Relaxed surfaces of LiNaZr3HfN6 (P3112)

Miller indices refer to the conventional cell with roughly a = 5.6 Å, c = 15.8 Å. A slab's termination, or an adsorbate's site, needn't be the most stable one. Unless it was free, the lattice is the bulk crystal's, which may come from another functional.

A (2-1-14) slab (15 Hf, 15 Li, 90 N, 15 Na and 45 Zr atoms), relaxed in r2SCAN:
180
Lattice="9.7257 0 0 0 19.3867 0 0 0 24.4099" pbc="T T F"
Na 1.018 2.139 7.308
Na 7.511 8.631 7.317
Na 0.998 15.046 7.271
N 2.845 0.42 7.529
N 5.84 0.439 7.536
N 2.842 13.332 7.546
N 5.834 13.38 7.54
N 2.585 6.899 7.555
N 9.326 6.886 7.587
Zr 4.384 1.993 7.722
N 2.764 3.848 7.733
N 5.833 3.759 7.708
Zr 4.331 5.386 7.709
Zr 7.677 5.44 7.683
N 9.369 10.236 7.696
Zr 4.286 11.748 7.743
Hf 1.075 11.842 7.741
Zr 7.468 11.954 7.682
Li 7.468 15.081 7.72
N 2.778 16.747 7.729
N 5.901 16.744 7.749
N 9.163 16.907 7.668
Zr 1.104 18.342 7.672
Hf 7.557 18.32 7.703
N 9.15 0.359 7.785
Li 7.471 2.051 7.752
N 9.198 3.996 7.762
Hf 1.127 5.366 7.802
N 5.933 6.803 7.787
Zr 1.08 8.466 7.762
Li 4.211 8.485 7.809
N 2.646 10.26 7.768
N 5.969 10.456 7.76
N 9.207 13.232 7.77
Zr 4.29 14.866 7.754
Zr 4.324 18.277 7.779
N 1.046 18.215 9.727
N 4.35 2.243 9.824
Zr 9.156 3.738 9.848
N 4.466 5.28 9.8
N 7.509 5.283 9.75
N 7.645 11.744 9.764
N 1.012 11.774 9.782
N 4.274 15.121 9.833
Zr 9.196 16.627 9.765
N 7.635 18.183 9.755
Li 2.659 0.456 9.876
Zr 9.22 0.556 9.862
Zr 2.671 3.636 9.888
Hf 5.961 3.715 9.886
N 1.112 5.184 9.913
Zr 5.954 6.995 9.851
Li 9.194 6.964 9.938
N 1.062 8.696 9.867
Zr 9.13 10.139 9.877
Zr 2.713 10.183 9.934
Hf 5.961 10.202 9.869
N 4.293 11.635 9.9
Li 2.685 13.41 9.883
Zr 9.209 13.432 9.893
Hf 2.646 16.596 9.874
Zr 6.014 16.607 9.887
N 4.283 18.116 9.939
Na 5.97 0.475 9.95
N 7.675 2.189 10.013
Na 2.742 6.928 9.979
N 4.445 8.618 10.027
N 7.479 8.661 10.045
Na 5.937 13.4 9.977
N 1.007 15.11 10.027
N 7.651 15.121 10.019
N 1.009 2.117 10.054
N 2.635 3.626 12.046
N 2.799 16.561 12.043
N 5.939 3.546 12.137
N 2.804 10.11 12.096
N 5.853 10.183 12.103
N 9.145 13.561 12.127
N 5.839 16.585 12.051
Zr 4.338 18.272 12.128
N 9.191 0.664 12.228
Hf 1.069 2.105 12.206
Zr 4.32 2.124 12.205
Zr 7.55 2.074 12.205
N 9.345 3.69 12.166
Zr 1.04 5.335 12.205
Li 4.353 5.335 12.205
Na 7.569 5.335 12.205
N 9.345 6.979 12.244
Zr 4.32 8.546 12.205
Hf 1.069 8.565 12.204
Zr 7.55 8.596 12.205
N 9.191 10.006 12.182
Na 1.06 11.805 12.218
Li 7.577 11.83 12.216
Zr 1.073 15.028 12.205
Zr 4.301 15.028 12.205
Hf 7.604 15.028 12.205
Li 7.577 18.226 12.194
Na 1.06 18.252 12.192
N 5.853 0.487 12.307
N 2.804 0.559 12.314
N 5.939 7.124 12.273
Zr 4.338 11.784 12.282
N 9.145 16.496 12.283
N 2.635 7.044 12.363
N 2.799 13.495 12.367
N 5.839 13.472 12.359
N 7.479 2.008 14.365
N 4.445 2.052 14.383
Na 2.742 3.742 14.431
N 7.675 8.481 14.397
N 1.009 8.553 14.356
N 1.007 14.946 14.383
N 7.651 14.936 14.391
Na 5.937 16.656 14.433
Zr 2.713 0.487 14.476
Hf 5.961 0.467 14.541
Zr 9.13 0.531 14.533
N 1.062 1.974 14.543
Li 9.194 3.705 14.472
N 1.112 5.486 14.497
Zr 2.671 7.033 14.522
Hf 5.961 6.955 14.524
Zr 9.22 10.114 14.548
Li 2.659 10.214 14.534
Na 5.97 10.195 14.459
N 4.283 11.94 14.471
Zr 6.014 13.45 14.523
Hf 2.646 13.46 14.536
Li 2.685 16.647 14.526
Zr 9.209 16.624 14.517
N 4.293 18.421 14.51
Zr 5.954 3.675 14.558
N 4.466 5.389 14.61
Zr 9.156 6.931 14.562
N 4.35 8.427 14.586
Zr 9.196 13.43 14.645
N 4.274 14.935 14.577
N 1.012 18.283 14.628
N 7.645 18.313 14.646
N 7.509 5.387 14.66
N 1.046 11.842 14.683
N 7.635 11.874 14.655
N 2.646 0.409 16.642
Zr 1.08 2.203 16.648
Li 4.211 2.184 16.601
N 5.933 3.867 16.623
Hf 1.127 5.303 16.608
N 9.198 6.673 16.648
N 9.15 10.31 16.625
Zr 4.324 11.779 16.631
N 9.207 16.824 16.64
N 5.969 0.214 16.65
N 9.369 0.434 16.713
Zr 7.677 5.23 16.727
Zr 4.331 5.284 16.701
N 2.764 6.822 16.677
N 5.833 6.911 16.702
Li 7.471 8.619 16.658
Zr 4.384 8.677 16.688
Zr 1.104 11.715 16.738
Hf 7.557 11.737 16.707
N 9.163 13.15 16.742
N 2.778 13.31 16.68
N 5.901 13.312 16.661
Li 7.468 14.975 16.69
Zr 4.29 15.19 16.656
Zr 7.468 18.102 16.728
Hf 1.075 18.215 16.669
Zr 4.286 18.308 16.667
N 9.326 3.784 16.823
N 2.585 3.771 16.855
N 2.845 10.25 16.881
N 5.84 10.231 16.874
N 2.842 16.724 16.864
N 5.834 16.676 16.87
Na 7.511 2.039 17.093
Na 1.018 8.53 17.102
Na 0.998 15.01 17.139

A (2-1-13) slab (15 Hf, 15 Li, 90 N, 15 Na and 45 Zr atoms), relaxed in r2SCAN with the first 66 atoms held:
180
Lattice="9.7257 0 0 4.8628 17.9072 0 0 0 27.5604" pbc="T T F"
N 7.664 10.051 11.498
N 4.318 9.968 11.62
Zr 2.701 8.54 11.801
Hf 5.944 8.541 11.799
Zr 9.16 8.52 11.839
N 10.792 7.1 11.972
N 4.454 6.99 12.07
N 7.475 7.037 12.123
Na 2.7 5.335 12.213
Zr 5.895 5.335 12.213
Li 9.2 5.335 12.213
N 7.475 3.634 12.304
N 4.454 3.681 12.357
N 1.067 3.571 12.455
Zr 2.701 2.131 12.626
Hf 5.944 2.13 12.628
Zr 9.16 2.151 12.588
N 4.318 0.703 12.807
N 7.664 0.62 12.929
N 0.988 0.549 12.955
Na 10.807 16.834 13.038
Zr 14.072 16.853 13.002
N 12.52 15.129 13.136
N 5.858 15.151 13.128
Li 7.557 16.828 13.05
N 9.147 15.104 13.324
Zr 4.323 13.629 13.452
Hf 7.563 13.629 13.452
Zr 10.857 13.629 13.452
N 9.147 12.154 13.58
N 5.858 12.107 13.776
N 12.52 12.129 13.769
N 5.851 8.801 13.95
Zr 4.347 10.404 13.902
Li 7.557 10.43 13.854
Na 10.807 10.424 13.866
N 2.801 8.73 13.976
N 9.181 8.647 14.098
Zr 4.297 7.199 14.317
Zr 7.564 7.219 14.278
Hf 10.807 7.22 14.277
N 5.93 5.779 14.449
N 9.317 5.669 14.548
N 2.613 5.716 14.601
Li 4.337 4.015 14.691
Na 7.563 4.015 14.691
Zr 10.758 4.015 14.691
N 2.613 2.314 14.781
N 9.317 2.361 14.834
N 5.93 2.251 14.933
Hf 1.081 0.81 15.105
Zr 4.297 0.831 15.065
Zr 7.564 0.81 15.104
N 14.044 17.29 15.284
N 10.713 17.136 15.432
N 7.664 17.207 15.407
Na 5.944 15.514 15.516
Zr 9.21 15.533 15.48
Li 12.42 15.507 15.528
N 7.657 13.808 15.613
N 10.72 13.83 15.606
N 4.284 13.783 15.802
Zr 5.994 12.308 15.93
Zr 9.186 12.308 15.93
Hf 12.426 12.308 15.93
N 4.284 10.833 16.058
N 10.763 6.038 7.52
Na 5.875 1.688 7.689
Zr 2.583 4.511 7.672
Zr 9.266 4.562 7.745
N 7.868 3.043 7.992
N 1.025 3.136 8
N 4.112 3.273 7.955
Li 2.712 1.526 8.239
N 5.862 17.703 8.222
Zr 9.179 1.394 8.316
N 12.576 17.723 8.272
N 9.155 17.742 8.463
Na 10.72 13.056 8.563
Hf 7.566 16.328 8.576
Zr 10.821 16.361 8.553
N 9.18 14.918 8.739
Zr 14.07 16.254 8.651
N 5.89 14.694 8.847
N 12.519 14.723 8.832
Li 7.471 13.063 9.027
N 5.821 11.377 9.054
N 12.548 11.367 9.081
Zr 4.304 12.93 9.087
N 9.179 11.32 9.308
Zr 4.326 9.843 9.444
Zr 7.524 9.948 9.408
Hf 10.831 10.015 9.447
Zr 10.796 6.785 9.455
Na 7.479 6.701 9.607
N 2.617 8.385 9.622
N 9.319 8.391 9.574
N 2.605 4.947 9.717
N 5.945 8.5 9.656
N 9.268 4.956 9.754
Li 4.476 6.724 9.948
Zr 4.339 3.554 9.96
Zr 7.471 3.477 10.063
N 5.956 4.94 10.137
Hf 1.11 3.455 10.232
N 9.234 1.978 10.359
Zr 4.364 0.377 10.481
N 5.872 1.874 10.47
N 2.776 1.96 10.469
Na 1.126 0.224 10.617
Li 7.482 0.199 10.553
N 7.62 16.433 10.631
N 10.784 16.479 10.609
N 14.024 16.391 10.839
Zr 9.202 14.939 10.854
Hf 12.381 14.905 10.946
Zr 6.022 14.92 10.959
N 4.278 13.419 11.128
N 7.66 13.436 11.301
N 10.734 13.437 11.307
Na 5.954 11.73 11.436
Zr 9.201 11.79 11.384
Li 12.408 11.754 11.371
N 10.762 10.133 11.486
Na 5.971 9.101 16.292
Li 2.628 9.159 16.343
N 7.615 10.797 16.267
N 10.787 10.775 16.3
N 10.737 7.495 16.428
Zr 9.211 9.033 16.367
N 7.672 7.428 16.461
N 4.349 7.368 16.632
Hf 5.95 5.861 16.742
Zr 2.651 5.993 16.749
Zr 9.142 5.915 16.807
N 10.826 4.493 16.968
Na 2.747 2.741 17.072
Li 9.186 2.742 17.09
N 4.457 4.37 17.071
N 7.508 4.395 17.124
N 7.451 0.955 17.329
Zr 5.947 2.56 17.281
N 1.058 1.015 17.356
N 4.466 0.969 17.399
Hf 10.863 17.198 17.447
N 9.21 15.944 17.624
Zr 7.718 17.381 17.647
Zr 13.965 17.415 17.635
Zr 4.239 14.157 17.836
N 12.539 15.868 17.762
Li 7.633 14.044 17.853
N 5.855 12.557 18.073
N 12.555 12.572 18.09
N 9.144 12.354 18.169
Na 10.705 14.181 18.247
N 5.852 15.865 18.228
Zr 4.327 10.9 18.265
Hf 7.576 10.94 18.31
Zr 10.78 10.926 18.342
N 9.149 9.54 18.432
Zr 4.381 7.831 18.685
Li 7.489 7.822 18.664
N 2.823 9.529 18.698
N 5.838 9.492 18.687
N 9.171 5.993 18.931
N 2.792 6.153 18.926
N 5.832 6.191 18.912
Zr 4.321 4.54 19.139
Hf 10.828 4.669 19.081
Na 10.743 7.867 19.118
Zr 7.653 4.549 19.179
Zr 1.071 1.636 19.349
N 5.927 3.136 19.322
Li 3.981 1.612 19.475
N 2.598 3.189 19.472
N 9.311 3.193 19.473
N 7.372 17.885 19.764
N 14.295 17.879 19.81
Na 7.635 1.478 19.953
Hf 5.968 16.576 20.089
